Relaxed surfaces of PdSi9 (R-3m)

Miller indices refer to the conventional cell with roughly a = 3.9 Å, c = 182.2 Å. A slab's termination, or an adsorbate's site, needn't be the most stable one. Unless it was free, the lattice is the bulk crystal's, which may come from another functional.

A (0001) slab with Si38 beyond the crystal's formula (Pd4Si74), relaxed in PBEsol:
78
Lattice="3.8533 0 0 -1.9266 3.337 0 0 0 132.1004" pbc="T T F"
Si 0 0 7.24
Si 1.927 1.112 7.854
Si 1.927 1.112 10.227
Si 0 2.225 10.989
Si 0 2.225 13.351
Si 0 0 14.128
Si 0 0 16.483
Si 1.927 1.112 17.262
Si 1.927 1.112 19.615
Si 0 2.225 20.395
Si 0 2.225 22.748
Si 0 0 23.528
Si 0 0 25.882
Si 1.927 1.112 26.662
Si 1.927 1.112 29.015
Si 0 2.225 29.796
Si 0 2.225 32.149
Si 0 0 32.93
Si 0 0 35.284
Si 1.927 1.112 36.064
Si 1.927 1.112 38.418
Si 0 2.225 39.198
Si 0 2.225 41.552
Si 0 0 42.333
Si 0 0 44.687
Si 1.927 1.112 45.468
Si 1.927 1.112 47.822
Si 0 2.225 48.603
Si 0 2.225 50.957
Si 0 0 51.738
Si 0 0 54.093
Si 1.927 1.112 54.874
Si 1.927 1.112 57.23
Si 0 2.225 58.013
Si 0 2.225 60.373
Si 0 0 61.15
Pd 0 0 63.527
Si 1.927 1.112 64.265
Pd 0 2.225 65.253
Pd 1.927 1.112 66.848
Si 0 2.225 67.836
Pd 0 0 68.574
Si 0 0 70.951
Si 1.927 1.112 71.727
Si 1.927 1.112 74.087
Si 0 2.225 74.87
Si 0 2.225 77.226
Si 0 0 78.008
Si 0 0 80.363
Si 1.927 1.112 81.143
Si 1.927 1.112 83.498
Si 0 2.225 84.278
Si 0 2.225 86.633
Si 0 0 87.413
Si 0 0 89.768
Si 1.927 1.112 90.548
Si 1.927 1.112 92.902
Si 0 2.225 93.683
Si 0 2.225 96.037
Si 0 0 96.817
Si 0 0 99.171
Si 1.927 1.112 99.951
Si 1.927 1.112 102.305
Si 0 2.225 103.085
Si 0 2.225 105.439
Si 0 0 106.219
Si 0 0 108.572
Si 1.927 1.112 109.352
Si 1.927 1.112 111.706
Si 0 2.225 112.485
Si 0 2.225 114.839
Si 0 0 115.617
Si 0 0 117.972
Si 1.927 1.112 118.75
Si 1.927 1.112 121.111
Si 0 2.225 121.873
Si 0 2.225 124.246
Si 0 0 124.861

A (0001) slab with Si34 beyond the crystal's formula (Pd4Si70), relaxed in PBEsol:
74
Lattice="3.8533 0 0 -1.9266 3.337 0 0 0 125.8845" pbc="T T F"
Si 0 0 7.251
Si 1.927 1.112 7.868
Si 1.927 1.112 10.24
Si 0 2.225 11.003
Si 0 2.225 13.364
Si 0 0 14.142
Si 0 0 16.497
Si 1.927 1.112 17.276
Si 1.927 1.112 19.63
Si 0 2.225 20.409
Si 0 2.225 22.763
Si 0 0 23.543
Si 0 0 25.897
Si 1.927 1.112 26.677
Si 1.927 1.112 29.031
Si 0 2.225 29.812
Si 0 2.225 32.166
Si 0 0 32.946
Si 0 0 35.301
Si 1.927 1.112 36.081
Si 1.927 1.112 38.436
Si 0 2.225 39.217
Si 0 2.225 41.571
Si 0 0 42.352
Si 0 0 44.707
Si 1.927 1.112 45.488
Si 1.927 1.112 47.842
Si 0 2.225 48.624
Si 0 2.225 50.979
Si 0 0 51.761
Si 0 0 54.117
Si 1.927 1.112 54.902
Si 1.927 1.112 57.262
Si 0 2.225 58.04
Pd 0 2.225 60.417
Si 0 0 61.156
Pd 1.927 1.112 62.144
Pd 0 0 63.74
Si 1.927 1.112 64.729
Pd 0 2.225 65.468
Si 0 2.225 67.845
Si 0 0 68.623
Si 0 0 70.983
Si 1.927 1.112 71.767
Si 1.927 1.112 74.123
Si 0 2.225 74.906
Si 0 2.225 77.261
Si 0 0 78.042
Si 0 0 80.397
Si 1.927 1.112 81.178
Si 1.927 1.112 83.533
Si 0 2.225 84.313
Si 0 2.225 86.668
Si 0 0 87.449
Si 0 0 89.803
Si 1.927 1.112 90.584
Si 1.927 1.112 92.938
Si 0 2.225 93.719
Si 0 2.225 96.073
Si 0 0 96.853
Si 0 0 99.207
Si 1.927 1.112 99.988
Si 1.927 1.112 102.342
Si 0 2.225 103.122
Si 0 2.225 105.476
Si 0 0 106.255
Si 0 0 108.609
Si 1.927 1.112 109.387
Si 1.927 1.112 111.743
Si 0 2.225 112.52
Si 0 2.225 114.882
Si 0 0 115.644
Si 0 0 118.017
Si 1.927 1.112 118.633
